Relaxed surfaces of GdBiO3 (Ama2)

Miller indices refer to the conventional cell with roughly a = 5.6 Å, b = 16.7 Å, c = 15.7 Å. A slab's termination, or an adsorbate's site, needn't be the most stable one. Unless it was free, the lattice is the bulk crystal's, which may come from another functional.

A (011) slab (8 Bi, 8 Gd and 24 O atoms), relaxed in r2SCAN with the first 18 atoms held:
40
Lattice="5.6133 0 0 0 11.403 0 0 0 25.2691" pbc="T T F"
O 0.065 6.704 11.428
O 2.741 6.704 11.428
O 0 2.766 11.632
O 2.807 2.766 11.632
Gd 4.21 4.531 11.619
O 0.038 10.169 11.716
O 2.768 10.169 11.716
Gd 4.21 0.882 11.844
Gd 4.21 8.465 12.105
Bi 1.403 6.528 13.303
Gd 1.403 2.702 13.526
O 2.857 4.781 13.561
O 5.563 4.781 13.561
O 0 0.841 13.715
O 2.807 0.841 13.715
Gd 1.403 10.437 13.717
O 2.88 8.385 13.935
O 5.54 8.385 13.935
O 2.921 2.606 7.922
O 5.499 2.606 7.922
Bi 4.21 4.289 7.905
Bi 4.21 0.907 8.083
O 0.008 4.733 9.557
O 2.799 4.733 9.557
O 0.015 0.633 9.735
O 2.792 0.633 9.735
Gd 1.403 2.665 9.825
Bi 1.403 6.386 9.758
Bi 1.403 10.371 10.087
Bi 4.21 4.633 15.218
Gd 4.21 0.948 15.561
O 2.844 3.014 15.63
O 5.576 3.014 15.63
Bi 4.21 8.664 15.595
O 0.004 10.316 15.796
O 2.803 10.316 15.796
Gd 1.403 2.638 17.235
O 0.083 0.979 17.499
O 2.723 0.979 17.499
Bi 1.403 10.717 17.457

A (122) slab (24 Bi, 24 Gd and 72 O atoms), relaxed in r2SCAN with the first 46 atoms held:
120
Lattice="11.403 0 0 0.8983 15.9768 0 0 0 27.7576" pbc="T T F"
Gd 2.763 8.137 11.625
O 8.5 14.068 11.684
O 10.202 5.766 11.94
O 1.113 13.936 11.886
O 2.87 5.679 12.08
Gd 8.668 11.602 12.147
Gd 0.914 11.442 12.305
O 9.643 1.425 12.428
O 8.419 9.27 12.549
Gd 4.734 11.257 12.488
O 0.955 9.125 12.621
O 4.815 9.02 12.829
Bi 6.82 14.89 12.845
Gd 10.56 14.818 12.916
O 6.496 12.77 13.058
Bi 2.777 14.665 13.067
O 3.031 12.546 13.241
O 10.434 12.579 13.154
O 0.872 4.455 13.392
Bi 7.964 2.228 13.516
Bi 11.498 2.136 13.607
O 7.601 0.064 13.681
O 1.113 15.837 13.811
O 10.202 7.792 13.991
O 2.87 7.651 14.077
Bi 2.541 5.492 14.237
Gd 10.456 5.549 14.181
O 9.643 3.306 14.332
O 8.419 11.171 14.474
O 0.955 11.097 14.618
Bi 8.598 9.022 14.695
O 4.815 10.889 14.721
Gd 0.816 8.829 14.886
Bi 4.539 8.778 14.936
O 6.496 14.65 14.962
O 3.031 14.465 15.183
O 10.434 14.552 15.151
O 0.872 6.324 15.284
Bi 6.671 12.377 15.327
Gd 10.497 12.218 15.484
Gd 2.763 12.082 15.618
O 7.601 2.036 15.678
O 0.214 1.903 15.88
O 10.202 9.711 15.934
O 2.87 9.624 16.074
Gd 8.668 15.547 16.141
O 8.546 10.051 7.945
O 0.995 9.915 8.077
Gd 8.616 7.836 8.479
O 10.063 6.034 8.647
Gd 0.842 7.626 8.629
Gd 4.282 6.734 8.675
O 10.597 13.311 8.711
O 1.065 1.308 8.816
O 2.269 5.894 8.831
Bi 6.796 10.817 8.779
O 6.369 8.568 8.948
Bi 2.745 10.643 9
Gd 10.508 10.899 9.004
O 5.168 4.776 9.13
O 2.969 8.508 9.206
O 10.373 8.667 9.326
Bi 8.874 14.233 9.53
O 8.37 12.152 9.715
Bi 0.967 14.054 9.675
O 1.17 11.96 9.888
Bi 2.671 1.416 10.057
Gd 10.818 1.453 10.288
O 10.786 3.594 10.264
Bi 9.153 5.044 10.275
O 10.653 15.35 10.34
O 8.32 7.216 10.523
O 2.882 3.423 10.59
O 0.867 7.217 10.741
Gd 1.131 4.99 10.758
O 4.735 6.862 10.8
O 6.46 10.586 10.897
Bi 4.662 4.667 11.108
O 3.042 10.472 11.134
O 10.439 10.645 11.183
Bi 6.55 8.343 11.264
O 1.224 1.177 11.545
Gd 10.413 8.282 11.639
Gd 0.991 15.341 16.146
O 9.654 6.112 16.234
Bi 5.859 3.061 16.632
O 0.93 13.017 16.586
O 8.401 13.266 16.61
Gd 4.843 15.238 16.577
Gd 9.393 2.727 16.948
O 4.824 13.017 16.878
O 9.642 0.491 17.02
O 5.683 0.867 17.095
O 7.664 4.395 17.111
O 2.224 0.49 17.268
O 0.804 8.424 17.307
Bi 8.007 6.437 17.421
Bi 11.44 6.182 17.504
Bi 1.358 2.548 17.555
O 11.066 4.054 17.596
O 2.899 11.533 18.011
O 10.11 11.677 18.016
Gd 10.465 9.508 18.148
Bi 2.502 9.453 18.259
O 1.018 14.955 18.43
O 8.458 15.26 18.489
O 5.54 3.056 18.632
O 9.6 7.259 18.576
Gd 0.813 12.689 18.794
Bi 8.634 13.079 18.783
O 4.848 14.911 18.825
O 8.264 1.9 18.89
Bi 4.49 12.76 19.009
Gd 9.709 0.073 19.134
Bi 6.336 1.102 19.185
O 0.421 1.589 19.167
O 0.815 10.299 19.219
Gd 2.78 15.709 19.343
O 10.364 13.828 19.727
O 2.733 13.514 19.914

A (104) slab (32 Bi, 32 Gd and 96 O atoms, net moment 2 μB), relaxed in r2SCAN with the first 82 atoms held:
160
Lattice="16.0021 0 0 7.2362 14.2725 0 0 0 30.3673" pbc="T T F"
Gd 7.153 2.939 12.016
Bi 4.502 7.225 11.994
O 9.672 2.56 12.303
O 6.603 7.436 12.346
O 8.167 5.016 12.374
O 14.038 2.026 12.531
O 8.246 11.661 12.457
O 22.748 13.971 12.471
Bi 20.566 14.263 12.469
Gd 10.439 4.856 12.589
Gd 7.795 9.327 12.715
Bi 10.507 11.707 12.929
Gd 16.616 1.889 13.027
O 12.937 4.796 13.029
Bi 13.674 6.801 13.12
O 11.5 7.063 13.103
O 10.024 9.307 13.112
O 2.857 1.755 13.224
O 11.612 13.687 13.236
O 17.388 4.124 13.294
Gd 3.887 3.841 13.609
Bi 13.747 13.811 13.587
O 7.65 1.318 13.939
O 4.688 6.26 13.896
O 6.198 3.806 13.967
O 12.16 0.873 14.05
O 6.186 10.395 14.124
Bi 20.052 10.684 14.062
O 20.779 12.762 14.064
Gd 7.082 5.906 14.182
Gd 9.875 1.526 14.308
Bi 13.224 2.868 14.522
O 8.158 8.161 14.622
Gd 7.229 12.757 14.62
O 10.865 3.523 14.705
O 9.531 5.854 14.696
Bi 10.281 7.911 14.713
O 0.888 0.545 14.817
O 15.49 2.958 14.829
O 9.572 12.434 14.887
Gd 3.214 0.52 15.202
Bi 16.566 4.807 15.18
O 5.734 0.141 15.489
O 2.665 5.018 15.532
O 4.228 2.597 15.56
O 20.31 9.242 15.643
O 18.81 11.553 15.657
Bi 16.628 11.844 15.655
O 17.336 13.88 15.717
Gd 6.501 2.437 15.775
Gd 3.857 6.908 15.901
Bi 6.569 9.289 16.115
O 8.999 2.377 16.215
Gd 19.914 13.742 16.213
Bi 9.736 4.383 16.306
O 7.562 4.644 16.289
O 6.086 6.888 16.298
O 7.674 11.268 16.422
O 22.157 13.608 16.41
O 13.449 1.705 16.48
Gd 15.951 1.422 16.795
Bi 9.809 11.393 16.773
O 16.752 3.841 17.082
O 10.948 13.171 17.125
O 2.259 1.388 17.152
Bi 16.114 8.266 17.248
O 15.458 12.726 17.236
O 18.25 7.976 17.31
O 16.841 10.343 17.25
Gd 3.144 3.487 17.368
Gd 13.173 13.38 17.494
Bi 9.286 0.449 17.708
O 4.22 5.742 17.808
Gd 19.293 10.338 17.806
O 6.927 1.104 17.891
O 5.593 3.435 17.882
Bi 6.343 5.492 17.898
O 11.552 0.54 18.015
O 20.188 12.399 18.003
O 5.634 10.015 18.073
Bi 12.628 2.388 18.366
Gd 6.513 12.374 18.388
Bi 4.762 1.471 7.632
O 6.867 1.188 7.907
O 5.37 3.445 7.892
Gd 7.71 3.462 8.385
O 8.538 5.622 8.519
Bi 9.09 8.877 8.457
O 9.984 3.251 8.647
O 9.919 10.753 8.583
O 10.849 7.874 8.848
Gd 10.73 5.412 8.974
O 13.002 4.818 9.152
O 12.28 14.003 9.189
O 3.435 1.962 9.305
Bi 1.3 2.427 9.288
O 13.629 10.919 9.28
Gd 11.555 11.834 9.405
O 18.152 4.316 9.563
Bi 14.432 14.225 9.616
Gd 4.523 4.304 9.905
O 8.226 1.806 10.103
O 6.81 4.17 10.176
O 5.313 6.455 10.21
Bi 10.411 2.041 10.303
Gd 7.647 6.239 10.531
O 8.605 8.724 10.557
O 11.57 3.814 10.775
O 1.446 0.915 10.904
O 16.106 3.345 10.91
O 10.091 6.226 10.887
Bi 8.004 13.102 10.857
O 10.151 12.866 11.002
Gd 13.857 4.029 11.106
Gd 10.939 8.271 11.146
Bi 13.943 10.165 11.127
Bi 17.22 5.243 11.345
O 11.894 10.603 11.312
Gd 3.913 0.888 11.403
O 13.277 8.182 11.372
O 6.303 0.469 11.579
O 4.842 2.927 11.652
O 14.932 5.898 11.712
O 3.404 5.349 11.779
O 14.744 2.663 18.655
O 16.401 6.664 18.69
O 8.928 11.91 18.738
O 0.246 0.141 18.794
O 15.099 9.223 18.837
O 13.128 11.46 18.818
Gd 2.616 0.027 19.001
Gd 15.983 4.461 19.036
Bi 18.64 6.781 19.174
Bi 12.951 9.364 19.168
Gd 16.108 11.455 19.334
O 18.207 4.536 19.428
Bi 5.816 1.928 19.51
O 3.636 2.233 19.467
O 16.882 13.561 19.548
O 12.329 14.168 19.461
O 18.299 11.178 19.573
Bi 6.08 8.773 19.667
Gd 19.16 13.349 19.715
O 20.061 8.589 19.783
O 12.98 1.229 20.123
O 21.483 12.976 20.406
Gd 15.23 1.118 20.494
O 6.894 10.4 20.711
O 11.47 10.38 20.697
Gd 9.347 11.025 20.727
O 16.288 3.274 20.895
Bi 12.803 12.173 20.908
O 1.742 1.074 21.049
O 10.106 13.006 21.037
Bi 2.379 3.099 21.1
O 14.719 11.462 21.06
Gd 6.225 12.061 22.133
O 22.957 14.111 22.448
O 8.332 11.791 22.608
Bi 9.065 13.871 22.671

A (140) slab (32 Bi, 32 Gd and 96 O atoms), relaxed in r2SCAN with the first 70 atoms held:
160
Lattice="15.4781 0 0 -7.7391 14.0062 0 0 0 30.0216" pbc="T T F"
Bi 7.718 0.594 12.184
O 6.36 2.283 12.181
O 3.489 2.397 12.223
O 11.928 2.445 12.172
O 9.087 2.238 12.262
Gd 2.79 0.172 12.75
Bi 12.723 0.189 12.726
O -6.391 12.432 12.679
O 6.36 12.367 12.745
O 3.489 12.439 12.842
O -3.55 12.404 12.903
Gd -5.103 10.408 13.109
Gd 5.103 10.385 13.139
O -3.511 8.49 13.333
O 3.461 8.49 13.333
O 6.311 8.49 13.333
O 9.147 8.49 13.333
Gd 5.103 6.596 13.526
Gd 10.375 6.573 13.556
O 3.489 4.542 13.823
O 11.928 4.577 13.762
Bi 4.984 2.786 13.939
Gd 10.529 2.803 13.916
O 6.36 4.614 13.92
O 9.087 4.549 13.986
O 11.228 0.578 14.442
O 1.348 0.737 14.403
O 4.189 0.53 14.493
O 14.099 0.692 14.484
Bi -0.021 2.381 14.482
Bi 2.491 12.696 14.736
Bi -2.523 12.679 14.759
Gd 7.745 12.606 14.857
O -3.511 10.74 15.011
O 3.461 10.74 15.011
O 6.311 10.74 15.011
O 9.147 10.74 15.011
Gd 7.745 8.874 15.165
Bi -2.523 8.802 15.262
Bi 2.491 8.784 15.286
Bi 7.718 5.093 15.54
O 6.36 6.782 15.538
O -3.55 6.944 15.528
O 9.087 6.737 15.619
O 3.489 6.896 15.579
O 1.348 2.925 16.035
O -1.379 2.86 16.101
Gd 2.79 4.671 16.106
Bi 12.723 4.688 16.082
O 11.228 2.932 16.199
O 4.189 2.897 16.259
Gd 2.636 0.901 16.466
Gd 12.842 0.878 16.496
O -6.331 12.99 16.689
O -3.511 12.99 16.689
O 3.461 12.99 16.689
O 6.311 12.99 16.689
Gd -5.103 11.072 16.912
Gd 5.103 11.095 16.882
O -3.55 9.076 17.118
O 3.489 9.041 17.179
Bi 4.984 7.285 17.296
Gd 10.529 7.302 17.272
O 9.087 9.048 17.343
O 6.36 9.113 17.277
O 4.189 5.029 17.85
O 11.228 5.077 17.799
O -1.379 5.191 17.84
O 1.348 5.236 17.759
Bi -0.021 6.88 17.838
Bi 7.768 7.373 7.737
O 6.444 5.707 7.911
O 9.142 5.722 7.852
Bi 12.015 0.029 8.136
O 10.563 1.437 8.231
Gd 7.828 4.001 8.226
O 4.417 1.024 8.364
O 3.304 12.244 8.445
Bi -4.858 13.758 8.455
O -4.114 11.798 8.723
O 9.067 8.006 9.334
O 6.383 7.985 9.368
Bi 4.984 9.633 9.371
Gd -4.96 9.704 9.457
O -3.644 7.924 9.566
O 3.742 7.906 9.669
O 6.367 3.797 9.831
Gd 5.115 5.876 9.808
Gd 10.403 5.962 9.814
O 9.081 3.911 9.953
O 11.804 4.141 10.112
O 3.644 4.11 10.157
O 12.06 0.075 10.301
Gd 4.946 2.165 10.296
Gd 10.493 2.185 10.337
Gd 2.81 12.424 10.553
O -4.487 13.76 10.553
O 9.091 0.011 10.714
Bi -2.806 12.332 10.7
O 6.122 0.12 10.779
O 3.481 10.177 11.006
O 6.26 10.209 11.038
O 9.03 10.239 11.065
Bi 7.714 11.931 11.12
O -3.646 10.083 11.185
Bi -2.543 8.207 11.344
Bi 2.517 8.229 11.362
Gd 7.752 8.106 11.475
O 6.328 6.175 11.606
O 9.14 6.211 11.636
O -3.495 6.342 11.73
O 3.443 6.316 11.749
Bi 12.936 4.354 11.842
Gd 7.745 4.312 11.862
Bi 2.504 4.351 11.879
Gd 0.023 3.127 18.141
Bi 10.227 3.136 18.145
Bi 5.179 3.117 18.192
O 4.215 1.147 18.29
O 11.146 1.162 18.271
O 14.044 1.236 18.374
O 1.388 1.275 18.39
Gd 7.718 13.383 18.541
Bi 2.47 13.242 18.636
Bi -2.578 13.299 18.701
Bi 7.684 9.566 18.907
O 8.986 11.265 18.921
O -3.663 11.394 18.861
O 3.435 11.302 18.993
O 6.213 11.258 18.993
O -1.683 7.41 19.183
O 1.316 7.482 19.32
Bi -2.874 9.141 19.3
Gd 2.804 9.072 19.45
O 4.374 7.474 19.639
O 11.041 7.602 19.61
Gd -2.702 5.224 19.693
Gd 2.746 5.284 19.715
O 4.037 3.34 19.919
O 11.344 3.391 19.882
O -1.407 3.463 19.966
O 1.299 3.626 20.088
Gd 12.788 1.533 20.174
Gd 2.584 1.572 20.254
O 3.646 13.551 20.355
Gd -5.069 11.873 20.548
O -3.699 13.607 20.459
O 6.312 13.491 20.633
Bi 4.924 11.839 20.658
O -6.501 13.539 20.682
O -4.569 9.832 21.415
Bi 10.222 7.937 21.549
O 3.435 9.307 21.518
O -1.662 5.229 21.733
Gd -0.13 3.533 21.756
O 3.008 6.133 21.758
Bi 4.453 7.529 21.794
O 14.029 1.764 22.109
O 1.285 1.796 22.186
Bi -0.071 0.157 22.3
